Relaxed structures: Fm-3m Al(111) on P3121 GaPO4(0001)

6 cells of Al(111) on 2 of GaPO4(0001), with [1-21] along [1-210]; the film is strained by −0.6% and −0.6% in the plane and +0.7% along its normal. The learned potential PET-MAD placed the film on the substrate, for up to three pairs of terminations. DFT then relaxed up to 6 Å on each side of the interface, with the rest of the substrate held and the rest of the film rigid, and the same atoms of each slab alone.

The interface (Al36Ga12O48P12), relaxed in r2SCAN+rVV10:
108
Lattice="2.4212 4.1936 0 -7.2635 4.1936 0 0 0 48" pbc="T T F"
O -1.464 2.099 6.617
O -3.895 6.525 6.87
O 0.728 1.826 7.899
P -0.837 1.949 7.916
Ga -5.223 7.281 7.885
O -1.665 5.71 7.985
P -3.115 5.874 8.076
O -3.901 4.631 8.541
O 1.206 4.619 8.557
O -1.217 2.87 9.101
O -3.678 7.025 9.178
Ga -0.253 4.249 9.795
Ga -5.021 4.179 9.886
O -6.046 5.518 10.569
O -1.23 5.543 10.569
O 0.737 3.635 11.274
O -4.097 3.656 11.367
P -3.514 2.301 11.756
P 1.329 2.301 11.756
O -2.047 2.497 12.149
O -4.468 6.691 12.149
O 0.598 1.702 12.962
O -1.823 5.895 12.962
Ga -1.096 1.898 13.595
Ga -3.517 6.092 13.595
O -4.194 4.527 14.228
O 0.649 4.527 14.228
O -1.139 3.021 15.041
O -3.56 7.215 15.041
P -5.078 4.194 15.434
P -0.236 4.194 15.434
O -5.982 5.366 15.826
O -1.139 5.366 15.826
O -4.194 3.86 16.639
O 0.649 3.86 16.639
Ga -3.517 2.295 17.272
Ga 1.325 2.295 17.272
O -1.823 2.492 17.905
O -4.244 6.685 17.905
O 0.374 1.696 18.718
O -2.047 5.89 18.718
P -1.093 1.893 19.111
P -3.514 6.086 19.111
O -4.077 4.718 19.503
O 0.765 4.718 19.503
O -1.246 2.825 20.317
O -3.667 7.018 20.317
Ga -5.071 4.194 20.95
Ga -0.229 4.194 20.95
O -6.089 5.562 21.582
O -1.246 5.562 21.582
O -4.077 3.67 22.395
O 0.765 3.67 22.395
P -3.548 2.29 22.801
P -5.929 6.493 22.798
O -2.081 2.477 23.217
O -4.468 6.69 23.222
O 0.606 1.678 23.996
O -1.894 5.881 23.982
Ga -1.093 1.806 24.581
Ga -3.547 6.124 24.712
O 0.817 4.352 25.166
O -4.356 4.632 25.367
O -1.135 3.012 26
O -3.497 7.135 26.224
P -0.127 4.15 26.367
P -5.097 4.172 26.629
O -0.944 5.428 26.601
O -6.02 5.186 27.296
O 0.688 3.803 27.596
O -4.015 3.784 27.696
Ga -2.569 2.448 27.825
Al -6.393 5.294 29.118
Al 0.833 3.907 29.434
Al -4.105 3.954 29.76
Al -1.42 2.445 29.987
Al -1.609 5.286 30.031
Al -4.089 6.737 29.962
Al -3.236 2.532 32.238
Al -5.686 6.708 32.217
Al -0.8 1.079 32.291
Al -5.669 3.926 32.255
Al -0.789 3.912 32.294
Al -3.265 5.308 32.28
Al 0 2.536 34.593
Al -2.421 3.934 34.593
Al -4.842 5.332 34.593
Al 0 5.332 34.593
Al -2.421 6.73 34.593
Al -4.842 8.127 34.593
Al -1.614 2.536 36.905
Al -4.035 3.934 36.905
Al 0.807 3.934 36.905
Al -6.456 5.332 36.905
Al -1.614 5.332 36.905
Al -4.035 6.73 36.905
Al -0.805 1.137 39.211
Al -3.226 2.534 39.211
Al -5.647 3.932 39.211
Al -0.805 3.932 39.211
Al -3.226 5.33 39.211
Al -5.647 6.728 39.211
Al -0.002 2.538 41.538
Al -2.423 3.936 41.538
Al -4.844 5.334 41.538
Al -0.002 5.334 41.538
Al -2.423 6.732 41.538
Al -4.844 8.13 41.538

The strained slab of Fm-3m Al(111) alone (Al36), relaxed in r2SCAN+rVV10:
36
Lattice="2.4212 4.1936 0 -7.2635 4.1936 0 0 0 25.6" pbc="T T F"
Al -1.554 2.39 6.968
Al -3.975 3.788 6.968
Al 0.867 3.788 6.968
Al -6.396 5.186 6.968
Al -1.554 5.186 6.968
Al -3.975 6.583 6.968
Al -0.744 1.001 9.345
Al -3.165 2.398 9.345
Al -5.586 3.796 9.345
Al -0.744 3.796 9.345
Al -3.165 5.194 9.345
Al -5.586 6.592 9.345
Al 0.067 2.413 11.644
Al -2.354 3.811 11.644
Al -4.775 5.209 11.644
Al 0.067 5.209 11.644
Al -2.354 6.607 11.644
Al -4.775 8.005 11.644
Al -1.547 2.413 13.955
Al -3.968 3.811 13.955
Al 0.874 3.811 13.955
Al -6.389 5.209 13.955
Al -1.547 5.209 13.955
Al -3.968 6.607 13.955
Al -0.738 1.014 16.262
Al -3.159 2.412 16.262
Al -5.58 3.809 16.262
Al -0.738 3.809 16.262
Al -3.159 5.207 16.262
Al -5.58 6.605 16.262
Al 0.065 2.415 18.589
Al -2.356 3.813 18.589
Al -4.777 5.211 18.589
Al 0.065 5.211 18.589
Al -2.356 6.609 18.589
Al -4.777 8.007 18.589
